Relaxed crystal structures

FeCr3O6 (R3), relaxed in r2SCAN+U:
{"group": "R3", "cell": {"a": 5.007, "c": 13.601}, "sites": [["Fe", "3a", 0, 0, 0.354], ["Cr", "3a", 0, 0, 0.1507], ["Cr", "3a", 0, 0, 0.6463], ["Cr", "3a", 0, 0, 0.8461], ["O", "9b", 0.3058, -0.0003, 0.2455], ["O", "9b", 0.6956, -0.0075, 0.7472]]}

Cu2CrO5 (C2/m), relaxed in r2SCAN+U:
{"group": "C2/m", "cell": {"a": 9.338, "b": 6.398, "c": 7.872, "beta": 121.72}, "sites": [["Cu", "4e", 0.25, 0.25, 0], ["Cu", "4i", 0.0615, 0, 0.2091], ["Cr", "4i", 0.096, 0.5, 0.3088], ["O", "4i", 0.1554, 0, 0.0336], ["O", "4i", 0.1923, 0.5, 0.1882], ["O", "4i", 0.23, 0.5, 0.5499], ["O", "8j", 0.9737, 0.286, 0.2427]]}

CrRuO4 (C2/m), relaxed in r2SCAN+U:
{"group": "C2/m", "cell": {"a": 9.072, "b": 5.884, "c": 4.541, "beta": 91.02}, "sites": [["Ru", "4g", 0, 0.2408, 0], ["Cr", "4i", 0.2542, 0, 0.4958], ["O", "8j", 0.152, 0.2469, 0.3046], ["O", "4i", 0.1061, 0, 0.7916], ["O", "4i", 0.4034, 0, 0.1955]]}

Fe2CrO6 (R3m), relaxed in r2SCAN+U:
{"group": "R3m", "cell": {"a": 6.612, "c": 18.67}, "sites": [["Fe", "3a", 0, 0, 0.002], ["Fe", "9b", 0.5007, 0.4993, -0.0004], ["Cr", "3a", 0, 0, 0.8057], ["Cr", "3a", 0, 0, 0.195], ["O", "3a", 0, 0, 0.6506], ["O", "9b", 0.1668, 0.8332, 0.0063], ["O", "9b", 0.5331, 0.4669, 0.1064], ["O", "9b", 0.4665, 0.5335, 0.8945], ["O", "3a", 0, 0, 0.8938], ["O", "3a", 0, 0, 0.1081]]}

Fe3CrO6 (Cm), relaxed in HSE06:
{"group": "Cm", "cell": {"a": 12.475, "b": 3.051, "c": 5.912, "beta": 104.12}, "sites": [["Fe", "2a", 0.0927, 0, 0.8], ["Fe", "2a", 0.9121, 0, 0.2089], ["Cr", "2a", 0.3424, 0, 0.6819], ["Fe", "2a", 0.6625, 0, 0.3222], ["O", "2a", 0.1654, 0, 0.117], ["O", "2a", 0.8429, 0, 0.8929], ["O", "2a", 0.4986, 0, 0.2645], ["O", "2a", 0.5063, 0, 0.7511], ["O", "2a", 0.8302, 0, 0.4455], ["O", "2a", 0.1789, 0, 0.5754]]}
